Relaxed surfaces of Al2ZnSiAs4 (Pmn21)

Miller indices refer to the conventional cell with roughly a = 8.0 Å, b = 6.9 Å, c = 6.5 Å. A slab's termination, or an adsorbate's site, needn't be the most stable one. Unless it was free, the lattice is the bulk crystal's, which may come from another functional.

A (210) slab with H added as an adsorbate (12 Al, 24 As, 1 H, 6 Si and 6 Zn atoms), relaxed in r2SCAN with the first 24 atoms held:
49
Lattice="6.5306 0 0 0 15.8172 0 0 0 22.0753" pbc="T T F"
As 0.71 12.931 5.381
As 0.689 1.114 5.591
As 0.902 8.888 5.559
As 0.746 4.885 5.662
Zn 2.947 0.978 6.316
Si 2.987 8.916 6.331
Al 2.859 12.838 6.271
Al 3.021 4.98 6.354
As 4.169 10.838 6.843
Zn 0.197 10.971 6.757
Al 0.157 14.849 6.797
Si 0.12 2.959 6.908
As 4.237 2.98 6.91
Al 0.172 6.95 6.88
As 4.191 7.024 6.868
As 4.156 14.788 7.016
Al 3.331 2.929 9.22
As 0.859 2.984 9.17
As 0.874 7.013 9.242
As 0.872 10.838 9.177
Al 3.351 10.877 9.232
As 0.968 14.787 9.159
Si 3.341 14.779 9.242
Zn 3.343 6.973 9.292
Zn 0.094 0.93 10.323
As 4.155 0.895 10.33
Si 0.085 8.948 10.342
As 4.137 4.927 10.4
Al 0.077 4.975 10.365
As 4.242 8.937 10.415
Al 0.098 12.852 10.37
As 4.146 12.896 10.415
As 0.908 8.914 12.562
As 0.927 0.866 12.661
Al 3.404 0.962 12.691
As 0.996 4.915 12.666
Si 3.405 4.935 12.664
As 0.895 12.864 12.698
Al 3.433 8.869 12.772
Zn 3.384 12.703 12.843
Al 6.338 2.898 13.242
Zn 6.235 6.907 13.261
Al 6.17 10.881 13.321
Si 6.487 14.799 13.717
As 4.055 3.017 13.912
As 4.178 14.804 13.886
As 3.98 6.782 13.984
As 4.012 10.765 14.202
H 0.56 14.772 15.079

A (210) slab with H added as an adsorbate (12 Al, 24 As, 1 H, 6 Si and 6 Zn atoms, net moment 1 μB), relaxed in r2SCAN with the first 24 atoms held:
49
Lattice="6.5306 0 0 0 15.8172 0 0 0 22.0753" pbc="T T F"
As 0.71 12.931 5.381
As 0.689 1.114 5.591
As 0.902 8.888 5.559
As 0.746 4.885 5.662
Zn 2.947 0.978 6.316
Si 2.987 8.916 6.331
Al 2.859 12.838 6.271
Al 3.021 4.98 6.354
As 4.169 10.838 6.843
Zn 0.197 10.971 6.757
Al 0.157 14.849 6.797
Si 0.12 2.959 6.908
As 4.237 2.98 6.91
Al 0.172 6.95 6.88
As 4.191 7.024 6.868
As 4.156 14.788 7.016
Al 3.331 2.929 9.22
As 0.859 2.984 9.17
As 0.874 7.013 9.242
As 0.872 10.838 9.177
Al 3.351 10.877 9.232
As 0.968 14.787 9.159
Si 3.341 14.779 9.242
Zn 3.343 6.973 9.292
Zn 0.097 0.936 10.303
As 4.156 0.897 10.316
Si 0.081 8.946 10.334
As 4.133 4.922 10.407
Al 0.074 4.976 10.355
As 4.238 8.939 10.419
Al 0.103 12.849 10.358
As 4.149 12.897 10.417
Al 3.37 1.042 12.649
As 0.9 8.912 12.558
As 0.905 0.877 12.663
As 0.988 4.917 12.661
Si 3.398 4.936 12.669
As 0.868 12.84 12.707
Al 3.428 8.839 12.778
Zn 3.347 12.58 12.82
Al 6.321 2.914 13.235
Zn 6.225 6.91 13.259
Al 6.139 10.852 13.323
As 4.167 14.774 13.644
Si 6.502 14.789 13.682
As 4.042 3.025 13.929
As 3.97 6.771 13.99
As 3.993 10.721 14.229
H 0.401 14.779 15.106

A (210) slab with H added as an adsorbate (12 Al, 24 As, 1 H, 6 Si and 6 Zn atoms), relaxed in r2SCAN with the first 24 atoms held:
49
Lattice="6.5306 0 0 0 15.8172 0 0 0 22.0753" pbc="T T F"
As 0.71 12.931 5.381
As 0.689 1.114 5.591
As 0.902 8.888 5.559
As 0.746 4.885 5.662
Zn 2.947 0.978 6.316
Si 2.987 8.916 6.331
Al 2.859 12.838 6.271
Al 3.021 4.98 6.354
As 4.169 10.838 6.843
Zn 0.197 10.971 6.757
Al 0.157 14.849 6.797
Si 0.12 2.959 6.908
As 4.237 2.98 6.91
Al 0.172 6.95 6.88
As 4.191 7.024 6.868
As 4.156 14.788 7.016
Al 3.331 2.929 9.22
As 0.859 2.984 9.17
As 0.874 7.013 9.242
As 0.872 10.838 9.177
Al 3.351 10.877 9.232
As 0.968 14.787 9.159
Si 3.341 14.779 9.242
Zn 3.343 6.973 9.292
Zn 0.083 0.944 10.312
As 4.146 0.895 10.336
Si 0.09 8.945 10.347
As 4.134 4.935 10.407
Al 0.077 4.963 10.39
As 4.248 8.941 10.418
Al 0.094 12.852 10.351
As 4.145 12.887 10.402
As 0.919 8.943 12.564
Al 3.393 0.944 12.702
As 0.894 0.967 12.673
As 0.978 4.894 12.66
Si 3.37 5.011 12.675
As 0.923 12.907 12.724
Al 3.445 8.902 12.778
Zn 3.467 12.784 12.817
Si 6.299 14.862 13.231
Zn 6.28 6.904 13.268
Al 6.163 10.903 13.311
As 4.119 3.047 13.735
Al 0.043 2.976 13.918
As 4.016 6.831 13.996
As 4.21 14.85 14.017
As 4.008 10.821 14.194
H 0.606 2.927 15.397

A (210) slab with H added as an adsorbate (12 Al, 24 As, 1 H, 6 Si and 6 Zn atoms, net moment 1 μB), relaxed in r2SCAN with the first 24 atoms held:
49
Lattice="6.5306 0 0 0 15.8172 0 0 0 22.0753" pbc="T T F"
As 0.71 12.931 5.381
As 0.689 1.114 5.591
As 0.902 8.888 5.559
As 0.746 4.885 5.662
Zn 2.947 0.978 6.316
Si 2.987 8.916 6.331
Al 2.859 12.838 6.271
Al 3.021 4.98 6.354
As 4.169 10.838 6.843
Zn 0.197 10.971 6.757
Al 0.157 14.849 6.797
Si 0.12 2.959 6.908
As 4.237 2.98 6.91
Al 0.172 6.95 6.88
As 4.191 7.024 6.868
As 4.156 14.788 7.016
Al 3.331 2.929 9.22
As 0.859 2.984 9.17
As 0.874 7.013 9.242
As 0.872 10.838 9.177
Al 3.351 10.877 9.232
As 0.968 14.787 9.159
Si 3.341 14.779 9.242
Zn 3.343 6.973 9.292
Zn 0.092 0.941 10.299
As 4.152 0.893 10.319
Si 0.079 8.95 10.336
Al 0.093 12.851 10.343
As 4.139 4.924 10.415
Al 0.082 4.969 10.372
As 4.236 8.938 10.423
As 4.143 12.889 10.4
As 0.909 8.966 12.555
Al 3.361 0.854 12.651
As 0.884 0.958 12.686
As 0.961 4.93 12.659
Si 3.332 5.102 12.655
As 0.92 12.911 12.728
Al 3.438 8.916 12.79
Zn 3.475 12.78 12.826
Si 6.293 14.849 13.247
Zn 6.262 6.945 13.266
Al 6.144 10.915 13.308
As 4.185 3.048 13.465
Al 0.095 2.986 13.904
As 4.002 6.854 14.017
As 4.203 14.849 14.04
As 3.997 10.826 14.203
H 0.469 2.966 15.438

A (210) slab with H added as an adsorbate (12 Al, 24 As, 1 H, 6 Si and 6 Zn atoms, net moment 1 μB), relaxed in r2SCAN with the first 24 atoms held:
49
Lattice="6.5306 0 0 0 15.8172 0 0 0 22.0753" pbc="T T F"
As 0.71 12.931 5.381
As 0.689 1.114 5.591
As 0.902 8.888 5.559
As 0.746 4.885 5.662
Zn 2.947 0.978 6.316
Si 2.987 8.916 6.331
Al 2.859 12.838 6.271
Al 3.021 4.98 6.354
As 4.169 10.838 6.843
Zn 0.197 10.971 6.757
Al 0.157 14.849 6.797
Si 0.12 2.959 6.908
As 4.237 2.98 6.91
Al 0.172 6.95 6.88
As 4.191 7.024 6.868
As 4.156 14.788 7.016
Al 3.331 2.929 9.22
As 0.859 2.984 9.17
As 0.874 7.013 9.242
As 0.872 10.838 9.177
Al 3.351 10.877 9.232
As 0.968 14.787 9.159
Si 3.341 14.779 9.242
Zn 3.343 6.973 9.292
Zn 0.072 0.925 10.322
Al 0.093 4.969 10.339
Si 0.095 8.958 10.316
As 4.133 0.896 10.353
As 4.151 4.924 10.385
As 4.252 8.935 10.408
Al 0.08 12.858 10.381
As 4.127 12.888 10.425
Si 3.377 4.764 12.597
As 0.894 9.01 12.554
As 0.906 0.818 12.684
Al 3.396 0.858 12.725
As 0.994 4.846 12.664
Al 3.38 9.116 12.71
As 0.883 12.915 12.728
Zn 3.408 12.858 12.881
Al 6.314 2.822 13.221
Zn 6.461 6.919 13.205
Al 6.132 10.975 13.312
As 4.074 6.834 13.543
Si 6.386 14.797 13.739
As 4.038 2.966 13.931
As 4.112 14.851 14.136
As 3.997 10.842 14.246
H 3.788 6.65 15.009

A (210) slab with H added as an adsorbate (12 Al, 24 As, 1 H, 6 Si and 6 Zn atoms, net moment 1 μB), relaxed in r2SCAN with the first 24 atoms held:
49
Lattice="6.5306 0 0 0 15.8172 0 0 0 22.0753" pbc="T T F"
As 0.71 12.931 5.381
As 0.689 1.114 5.591
As 0.902 8.888 5.559
As 0.746 4.885 5.662
Zn 2.947 0.978 6.316
Si 2.987 8.916 6.331
Al 2.859 12.838 6.271
Al 3.021 4.98 6.354
As 4.169 10.838 6.843
Zn 0.197 10.971 6.757
Al 0.157 14.849 6.797
Si 0.12 2.959 6.908
As 4.237 2.98 6.91
Al 0.172 6.95 6.88
As 4.191 7.024 6.868
As 4.156 14.788 7.016
Al 3.331 2.929 9.22
As 0.859 2.984 9.17
As 0.874 7.013 9.242
As 0.872 10.838 9.177
Al 3.351 10.877 9.232
As 0.968 14.787 9.159
Si 3.341 14.779 9.242
Zn 3.343 6.973 9.292
Zn 0.067 0.933 10.314
Si 0.099 8.946 10.332
As 4.127 0.887 10.36
As 4.136 4.927 10.399
Al 0.077 4.972 10.356
As 4.255 8.947 10.422
Al 0.099 12.855 10.353
As 4.152 12.886 10.387
As 0.933 8.889 12.566
Zn 3.259 13.333 12.621
As 0.89 0.854 12.678
Al 3.386 0.933 12.739
As 0.993 4.903 12.657
Si 3.403 4.907 12.659
As 0.812 12.931 12.725
Al 3.442 8.777 12.756
Al 6.314 2.894 13.225
Zn 6.247 6.878 13.27
Al 6.262 10.862 13.305
Si 6.377 14.848 13.747
As 4.034 3.009 13.907
H 3.571 11.77 13.888
As 3.984 6.742 13.987
As 4.096 14.913 14.198
As 4.191 10.472 14.429

A (210) slab (12 Al, 24 As, 6 Si and 6 Zn atoms), relaxed in r2SCAN with the first 24 atoms held:
48
Lattice="6.5306 0 0 0 15.8172 0 0 0 22.0753" pbc="T T F"
As 0.71 12.931 5.381
As 0.689 1.114 5.591
As 0.902 8.888 5.559
As 0.746 4.885 5.662
Zn 2.947 0.978 6.316
Si 2.987 8.916 6.331
Al 2.859 12.838 6.271
Al 3.021 4.98 6.354
As 4.169 10.838 6.843
Zn 0.197 10.971 6.757
Al 0.157 14.849 6.797
Si 0.12 2.959 6.908
As 4.237 2.98 6.91
Al 0.172 6.95 6.88
As 4.191 7.024 6.868
As 4.156 14.788 7.016
Al 3.331 2.929 9.22
As 0.859 2.984 9.17
As 0.874 7.013 9.242
As 0.872 10.838 9.177
Al 3.351 10.877 9.232
As 0.968 14.787 9.159
Si 3.341 14.779 9.242
Zn 3.343 6.973 9.292
Zn 0.078 0.936 10.283
As 4.14 0.895 10.333
Si 0.074 8.947 10.333
Al 0.086 12.849 10.343
As 4.124 4.924 10.405
Al 0.065 4.979 10.355
As 4.232 8.939 10.417
As 4.138 12.887 10.398
As 0.889 8.936 12.558
As 0.929 0.883 12.709
Al 3.439 0.958 12.694
As 0.971 4.928 12.665
Si 3.384 4.949 12.667
As 0.903 12.886 12.733
Al 3.419 8.877 12.779
Zn 3.465 12.754 12.818
Al 6.288 2.926 13.222
Si 6.255 14.811 13.246
Zn 6.21 6.929 13.262
Al 6.122 10.886 13.304
As 4.014 3.023 13.912
As 3.952 6.794 13.984
As 4.168 14.836 14.018
As 3.973 10.794 14.194
